Relaxed structures from a DFT study of Ba on Hf's site next to interstitial H in HfO2 (P21/c)

They can include metastable forms, forms that only their symmetry keeps from distorting, and reference structures, such as a clean host or a free molecule. Many lattices were held, and may come from another functional. Learned potentials proposed many of the starting structures, and made any amorphous part.

A supercell with the defect (1 Ba, 1 H, 47 Hf and 96 O atoms, charge -3), relaxed in r2SCAN:
145
Lattice="-4.2489 10.3633 -5.2169 4.2489 10.3633 5.2169 11.0918 -5.1816 -5.2374" pbc="T T T"
Hf 7.753 5.387 -8.935
O 6.216 6.44 -7.955
O 6.693 3.796 -7.758
O 6.811 9.071 -7.78
H 4.904 8.115 -7.147
O 8.462 0.837 -7.009
O 3.316 5.609 -7.041
O 8.486 6.045 -7.032
O 8.483 11.202 -7.017
Hf 5.11 4.915 -6.785
Hf 5.091 10.102 -6.776
Ba 2.461 7.731 -6.474
Hf 7.316 2.376 -6.326
Hf 7.242 7.559 -6.332
O 3.99 3.308 -6.092
O 9.046 3.449 -6.06
O 9.044 8.597 -6.075
O 9.039 -1.756 -6.005
O -1.23 8.62 -6.044
O 5.738 1.243 -5.359
O 10.872 6.445 -5.364
O 3.87 9.402 -5.412
O 10.846 11.592 -5.357
O 0.607 11.701 -5.388
O 10.828 -3.92 -5.312
O 10.837 1.26 -5.326
O 5.681 6.433 -5.33
O 5.772 11.609 -5.344
O 0.503 6.358 -5.221
O 6.233 3.927 -5.124
O 6.342 9.06 -5.109
O 0.912 9.268 -5.038
O 8.026 1.808 -4.441
O 8.044 6.888 -4.448
O -2.178 12.094 -4.403
O 2.935 12.059 -4.439
O 8.06 12.082 -4.419
O 3.033 6.877 -4.177
Hf 9.763 7.971 -4.179
Hf 9.802 13.138 -4.175
Hf -0.439 13.156 -4.154
Hf 4.637 2.826 -4.149
Hf 9.767 2.821 -4.139
Hf -0.447 7.973 -4.136
Hf 4.643 13.143 -4.145
Hf 9.722 -2.36 -4.014
Hf 4.644 8.083 -4.046
Hf 6.833 0.276 -3.753
Hf 11.99 0.213 -3.718
Hf 1.754 5.447 -3.697
Hf 6.849 5.413 -3.707
Hf 11.989 5.411 -3.705
Hf 1.798 10.554 -3.692
Hf 6.876 10.575 -3.726
Hf 11.985 10.568 -3.712
Hf 6.874 15.693 -3.723
O 8.687 14.684 -3.567
O 8.606 -0.716 -3.527
O 3.471 4.3 -3.412
O 8.594 4.336 -3.437
O -1.64 9.487 -3.408
O 8.609 9.486 -3.447
O 3.435 14.613 -3.406
O 3.333 9.348 -3.102
O 5.188 16.761 -2.906
O 10.42 6.519 -2.765
O 5.594 -1.101 -2.748
O 5.259 1.418 -2.742
O 10.441 1.366 -2.735
O 0.176 6.524 -2.665
O 5.329 6.52 -2.667
O 5.281 11.649 -2.73
O 0.218 11.676 -2.748
O 10.413 11.667 -2.742
O 0.671 3.852 -2.497
O 5.806 3.885 -2.509
O 10.91 3.86 -2.509
O 0.664 9.015 -2.458
O 5.783 9.044 -2.487
O 10.915 9.008 -2.535
O 5.77 14.131 -2.541
O 0.682 14.189 -2.501
O 7.614 0.942 -1.908
O 2.446 0.878 -1.793
O 12.693 6.017 -1.757
O 7.637 6.074 -1.824
O 7.6 11.185 -1.818
O 2.522 11.281 -1.768
O 2.504 16.398 -1.801
O 2.458 6.009 -1.71
Hf 9.344 10.131 -1.557
Hf 4.16 -0.189 -1.535
Hf -0.893 4.955 -1.492
Hf 4.207 4.969 -1.517
Hf 9.341 4.97 -1.544
Hf 4.205 10.139 -1.453
Hf -0.888 10.15 -1.534
Hf -0.898 15.305 -1.533
Hf 4.275 15.366 -1.529
Hf 1.281 2.397 -1.059
Hf 6.435 2.379 -1.127
Hf 11.554 2.359 -1.113
Hf 6.418 7.536 -1.081
Hf 1.316 7.562 -1.056
Hf 11.553 7.574 -1.088
Hf 6.445 12.717 -1.099
Hf 1.348 12.755 -1.08
Hf 1.326 17.906 -1.09
O 13.309 3.398 -0.875
O 3.036 3.445 -0.817
O 8.157 3.48 -0.808
O 8.139 8.641 -0.827
O 3.055 13.862 -0.779
O 3.004 8.666 -0.689
O 10 6.437 -0.183
O 4.831 6.449 -0.096
O 4.857 11.642 -0.084
O 10.478 9.102 0.03
O 0.238 3.93 0.114
O 10.475 3.895 0.082
O 5.354 3.952 0.096
O 0.235 9.125 0.137
O 5.339 9.108 0.119
O 0.248 14.29 0.109
O 5.418 14.269 0.093
O 0.257 19.468 0.098
O 7.156 6.877 0.774
O 2.068 12.119 0.841
O 7.177 12.066 0.806
O 2.023 17.289 0.831
O 2.04 6.954 0.873
O 12.223 6.971 0.913
Hf 8.874 7.994 1.048
Hf 3.776 7.992 1.128
Hf 3.809 13.204 1.086
Hf 6.009 5.381 1.531
Hf 5.965 10.589 1.535
O 2.664 4.353 1.757
O 7.56 9.416 1.807
O 2.621 9.543 1.821
O 2.612 14.684 1.828
O 4.445 6.503 2.512
O 4.395 11.717 2.526
O 4.892 9.026 2.735
Hf 3.348 10.154 3.727

A supercell with the defect (1 Ba, 1 H, 31 Hf and 64 O atoms, charge -3), relaxed in r2SCAN:
97
Lattice="1.7293 0 -10.4475 9.3624 0 5.2101 -5.1136 -10.3633 0.0068" pbc="T T T"
O -1.274 -8.665 -9.669
Hf 0.368 -2.356 -9.241
Hf -2.484 -10.145 -8.904
O -0.679 -6.108 -8.753
O 4.32 -0.898 -8.656
O 1.131 -9.109 -8.029
O 1.046 -3.903 -7.932
O 1.598 -6.579 -7.77
O 1.587 -1.297 -7.756
O -1.73 -9.499 -7.05
O 3.34 -4.296 -7.032
Hf 0.004 -5.489 -6.782
Hf 5.074 -5.365 -6.774
Hf 5.109 -0.253 -6.811
Hf 2.22 -8.045 -6.382
Hf 2.064 -2.794 -6.302
Hf 7.306 -2.785 -6.299
O -1.131 -7.041 -6.08
O 3.918 -6.9 -6.055
O 3.861 -1.718 -6.058
O 8.918 -1.587 -5.754
O 0.647 -9.132 -5.397
O 5.755 -3.913 -5.407
O 5.758 -9.099 -5.308
O 0.598 -4.018 -5.289
O 6.201 -1.27 -5.175
O 1.148 -6.495 -5.125
O 6.213 -6.457 -5.139
O 1.178 -1.247 -5.058
O 2.998 -8.728 -4.524
O 2.892 -3.476 -4.456
O -2.164 -8.657 -4.424
O 8.014 -3.46 -4.33
Hf -0.463 -7.536 -4.162
Hf 4.589 -2.363 -4.193
Hf 4.634 -7.569 -4.146
Hf -3.391 -10.11 -3.692
Hf 1.707 -10.113 -3.743
Hf 1.747 -4.976 -3.701
Hf 6.899 -5.041 -3.722
O -1.631 -6.061 -3.417
O 3.434 -6.108 -3.427
O 3.306 -0.935 -3.407
O 8.425 -0.97 -3.226
O 5.212 -3.951 -2.919
O 0.189 -8.942 -2.788
O 5.286 -9.059 -2.72
O 0.216 -3.818 -2.669
O 5.562 -1.099 -2.748
O 5.775 -6.58 -2.544
O 0.682 -6.463 -2.51
O 0.641 -1.289 -2.464
O 2.527 -9.362 -1.925
O -2.646 -9.455 -1.819
O 7.596 -4.724 -1.836
O 2.526 -4.295 -1.821
Hf -0.901 -5.382 -1.517
Hf 4.288 -5.33 -1.547
Hf 4.157 -0.184 -1.55
Hf 9.29 -0.242 -1.447
Ba 6.754 -2.58 -1.308
H 9.194 -2.231 -1.347
Hf 6.438 -8.007 -1.115
Hf 1.36 -7.936 -1.139
Hf 1.318 -2.82 -1.076
O -2.058 -6.92 -0.852
O 3.081 -6.835 -0.802
O 2.994 -1.708 -0.827
O -0.205 -9.02 -0.246
O 4.889 -9.063 -0.109
O -0.294 -3.896 -0.082
O 4.782 -3.975 -0.044
O 7.958 -0.725 0.018
O 0.262 -6.39 0.078
O 5.432 -6.437 0.08
O 0.23 -1.272 0.144
O 5.163 -1.099 0.148
O 2.076 -8.567 0.789
O 2.043 -3.455 0.795
O 7.323 -3.526 0.937
Hf -1.242 -7.631 1.034
Hf 3.814 -7.508 1.063
Hf 3.813 -2.381 1.056
Hf 8.896 -2.301 1.144
Hf 1.146 -10.266 1.429
Hf 0.886 -4.952 1.517
Hf 6.022 -4.909 1.483
O 2.622 -6.014 1.789
O 7.542 -1.253 2.269
O 4.386 -9.018 2.501
O 4.448 -3.845 2.498
O 4.93 -6.504 2.701
O 4.916 -1.379 2.712
O 1.719 -9.473 3.342
O 6.745 -4.305 3.465
Hf 8.467 -0.256 3.799
Hf 5.558 -7.963 4.125

A supercell with the defect (1 Ba, 1 H, 47 Hf and 96 O atoms, charge -3), relaxed in PBEsol:
145
Lattice="-4.2489 10.3633 -5.2169 4.2489 10.3633 5.2169 11.0918 -5.1816 -5.2374" pbc="T T T"
Hf 7.753 5.391 -8.936
O 6.215 6.438 -7.956
O 6.693 3.795 -7.76
O 6.815 9.072 -7.781
H 4.919 8.096 -7.134
O 8.464 0.838 -7.013
O 3.317 5.618 -7.045
O 8.485 6.046 -7.033
O 8.486 11.204 -7.021
Hf 5.11 4.912 -6.786
Hf 5.096 10.095 -6.774
Ba 2.452 7.724 -6.467
Hf 7.312 2.371 -6.326
Hf 7.234 7.556 -6.333
O 3.986 3.312 -6.088
O 9.044 3.448 -6.058
O 9.038 8.598 -6.073
O 9.035 -1.753 -6
O -1.234 8.621 -6.041
O 5.737 1.243 -5.356
O 10.871 6.444 -5.361
O 3.86 9.389 -5.425
O 10.845 11.59 -5.355
O 0.609 11.697 -5.383
O 10.829 -3.921 -5.311
O 10.837 1.259 -5.326
O 5.683 6.429 -5.327
O 5.771 11.607 -5.341
O 0.506 6.361 -5.222
O 6.233 3.926 -5.124
O 6.338 9.063 -5.108
O 0.912 9.265 -5.043
O 8.03 1.803 -4.441
O 8.044 6.89 -4.448
O -2.175 12.095 -4.404
O 2.938 12.06 -4.44
O 8.062 12.082 -4.422
O 3.04 6.875 -4.183
Hf 9.763 7.977 -4.178
Hf 9.805 13.143 -4.174
Hf -0.438 13.162 -4.153
Hf 4.64 2.83 -4.147
Hf 9.768 2.826 -4.139
Hf -0.445 7.976 -4.135
Hf 4.645 13.149 -4.145
Hf 9.725 -2.358 -4.014
Hf 4.649 8.087 -4.049
Hf 11.988 0.219 -3.72
Hf 6.831 0.277 -3.748
Hf 6.847 5.417 -3.708
Hf 11.986 5.417 -3.706
Hf 1.754 5.453 -3.697
Hf 1.792 10.561 -3.694
Hf 6.876 10.583 -3.725
Hf 11.982 10.573 -3.713
Hf 6.872 15.7 -3.724
O 8.683 14.683 -3.563
O 8.599 -0.726 -3.513
O 3.468 4.299 -3.409
O 8.592 4.336 -3.436
O -1.641 9.486 -3.405
O 8.606 9.488 -3.445
O 3.435 14.616 -3.406
O 3.336 9.355 -3.111
O 5.188 16.764 -2.905
O 10.42 6.521 -2.762
O 5.596 -1.107 -2.743
O 5.26 1.415 -2.738
O 10.44 1.365 -2.734
O 0.177 6.525 -2.664
O 5.329 6.52 -2.666
O 0.218 11.678 -2.745
O 5.285 11.653 -2.727
O 10.412 11.669 -2.739
O 0.67 3.852 -2.498
O 5.805 3.883 -2.51
O 10.91 3.858 -2.511
O 0.665 9.014 -2.462
O 5.784 9.045 -2.486
O 10.914 9.008 -2.536
O 5.771 14.134 -2.54
O 0.681 14.188 -2.503
O 7.62 0.943 -1.906
O 2.448 0.879 -1.794
O 12.697 6.02 -1.763
O 7.638 6.072 -1.824
O 7.604 11.187 -1.818
O 2.524 11.279 -1.771
O 2.505 16.397 -1.802
O 2.461 6.01 -1.714
Hf 9.346 10.127 -1.555
Hf 4.16 -0.194 -1.535
Hf -0.891 4.95 -1.493
Hf 4.21 4.964 -1.517
Hf 9.343 4.965 -1.543
Hf -0.888 10.146 -1.533
Hf 4.209 10.135 -1.455
Hf -0.898 15.299 -1.533
Hf 4.278 15.363 -1.529
Hf 1.279 2.393 -1.06
Hf 6.435 2.373 -1.127
Hf 11.552 2.355 -1.114
Hf 6.417 7.531 -1.081
Hf 1.315 7.558 -1.058
Hf 11.551 7.569 -1.09
Hf 1.345 12.75 -1.081
Hf 6.442 12.714 -1.099
Hf 1.323 17.901 -1.091
O 13.306 3.401 -0.872
O 3.034 3.445 -0.816
O 8.155 3.48 -0.806
O 8.138 8.64 -0.826
O 3.053 13.862 -0.78
O 3.005 8.664 -0.695
O 10 6.436 -0.181
O 4.832 6.448 -0.094
O 4.857 11.642 -0.083
O 10.478 9.102 0.032
O 0.236 3.929 0.115
O 10.474 3.896 0.081
O 5.354 3.952 0.095
O 0.235 9.126 0.133
O 5.34 9.109 0.118
O 0.246 14.29 0.107
O 5.416 14.271 0.092
O 0.257 19.469 0.096
O 7.157 6.881 0.776
O 2.07 12.119 0.837
O 7.179 12.068 0.805
O 2.025 17.288 0.829
O 2.044 6.955 0.868
O 12.227 6.968 0.907
Hf 8.877 7.997 1.05
Hf 3.779 7.997 1.127
Hf 3.811 13.209 1.085
Hf 6.006 5.387 1.53
Hf 5.964 10.594 1.534
O 2.662 4.354 1.758
O 7.561 9.417 1.809
O 2.619 9.543 1.82
O 2.609 14.683 1.829
O 4.444 6.505 2.513
O 4.395 11.719 2.527
O 4.893 9.026 2.734
Hf 3.351 10.15 3.726

A supercell with the defect (1 Ba, 1 H, 47 Hf and 96 O atoms, charge -3), relaxed in RPBE:
145
Lattice="-4.2489 10.3633 -5.2169 4.2489 10.3633 5.2169 11.0918 -5.1816 -5.2374" pbc="T T T"
Hf 7.751 5.387 -8.932
O 6.206 6.447 -7.942
O 6.703 3.798 -7.768
O 6.822 9.056 -7.784
H 4.865 8.127 -7.195
O 8.433 0.798 -6.966
O 3.282 5.571 -7.005
O 8.461 6 -6.987
O 8.456 11.159 -6.973
Hf 5.106 4.926 -6.787
Hf 5.095 10.101 -6.787
Ba 2.477 7.716 -6.471
Hf 7.31 2.38 -6.327
Hf 7.247 7.556 -6.332
O 4.021 3.266 -6.133
O 9.074 3.405 -6.1
O -1.203 8.583 -6.079
O 9.071 8.554 -6.113
O 9.064 -1.802 -6.048
O 10.857 6.44 -5.35
O 3.862 9.4 -5.422
O 0.599 11.686 -5.372
O 10.812 -3.92 -5.297
O 5.723 1.239 -5.349
O 10.823 1.257 -5.317
O 5.646 6.448 -5.328
O 5.76 11.605 -5.339
O 10.829 11.589 -5.341
O 0.499 6.36 -5.222
O 6.243 3.946 -5.139
O 6.35 9.071 -5.125
O 0.937 9.253 -5.054
O 7.992 1.862 -4.405
O 8.017 6.929 -4.408
O -2.202 12.135 -4.358
O 2.923 12.073 -4.414
O 8.029 12.134 -4.373
Hf 4.645 2.824 -4.152
Hf 9.767 7.974 -4.178
Hf 4.648 13.138 -4.151
Hf 9.801 13.146 -4.172
Hf -0.436 13.157 -4.152
Hf 9.769 2.821 -4.142
O 3.006 6.908 -4.147
Hf -0.437 7.971 -4.139
Hf 4.65 8.084 -4.05
Hf 9.721 -2.362 -4.017
Hf 6.84 0.272 -3.759
Hf 11.988 0.213 -3.718
Hf 1.75 5.447 -3.696
Hf 6.844 5.415 -3.706
Hf 11.987 5.411 -3.702
Hf 1.792 10.547 -3.69
Hf 6.872 10.578 -3.727
Hf 11.98 10.573 -3.709
Hf 6.871 15.697 -3.724
O 8.653 -0.665 -3.589
O 8.714 14.747 -3.61
O 8.619 4.378 -3.476
O 8.634 9.531 -3.489
O 3.493 4.33 -3.443
O -1.613 9.526 -3.444
O 3.452 14.636 -3.439
O 3.344 9.361 -3.107
O 5.178 16.771 -2.89
O 10.407 6.526 -2.751
O 5.625 -1.119 -2.742
O 5.24 1.409 -2.732
O 10.428 1.37 -2.726
O 0.161 6.525 -2.657
O 5.313 6.519 -2.658
O 5.263 11.648 -2.72
O 0.205 11.679 -2.736
O 10.397 11.679 -2.73
O 5.782 14.123 -2.557
O 0.688 3.848 -2.506
O 5.822 3.873 -2.522
O 10.925 3.854 -2.521
O 0.68 9.007 -2.469
O 5.804 9.04 -2.496
O 10.927 9.005 -2.546
O 0.695 14.182 -2.511
O 7.607 0.919 -1.898
O 2.424 0.839 -1.751
O 7.613 6.035 -1.787
O 7.572 11.144 -1.782
O 2.483 16.361 -1.766
O 2.437 5.971 -1.67
O 12.665 5.972 -1.715
O 2.497 11.244 -1.724
Hf 9.345 10.133 -1.558
Hf 4.173 -0.196 -1.536
Hf -0.892 4.954 -1.491
Hf 4.211 4.966 -1.518
Hf 9.344 4.969 -1.546
Hf -0.881 10.148 -1.534
Hf -0.894 15.305 -1.532
Hf 4.282 15.366 -1.53
Hf 4.212 10.137 -1.447
Hf 1.279 2.396 -1.056
Hf 6.432 2.371 -1.128
Hf 11.553 2.361 -1.113
Hf 6.415 7.535 -1.076
Hf 1.315 7.56 -1.054
Hf 11.549 7.571 -1.091
Hf 6.445 12.719 -1.1
Hf 1.344 12.754 -1.076
Hf 1.324 17.905 -1.085
O 3.06 3.406 -0.85
O 13.338 3.358 -0.913
O 8.166 8.602 -0.864
O 8.178 3.444 -0.843
O 3.076 13.83 -0.808
O 3.029 8.625 -0.712
O 9.985 6.432 -0.17
O 4.817 6.441 -0.081
O 4.845 11.642 -0.071
O 10.495 9.108 0.022
O 0.252 3.935 0.107
O 5.374 3.95 0.084
O 10.49 3.903 0.07
O 0.251 9.131 0.125
O 5.359 9.11 0.115
O 0.262 14.297 0.1
O 5.434 14.276 0.082
O 0.274 19.475 0.091
O 7.138 6.911 0.811
O 7.159 12.103 0.838
O 2.01 6.997 0.921
O 12.191 7.011 0.948
O 2.042 12.16 0.884
O 2.003 17.326 0.869
Hf 8.886 7.992 1.049
Hf 3.78 7.991 1.136
Hf 3.812 13.207 1.088
Hf 6.006 5.38 1.532
Hf 5.964 10.592 1.541
O 2.687 4.393 1.723
O 7.593 9.454 1.771
O 2.651 9.587 1.787
O 2.635 14.725 1.795
O 4.43 6.505 2.527
O 4.379 11.724 2.54
O 4.911 9.022 2.73
Hf 3.353 10.157 3.731
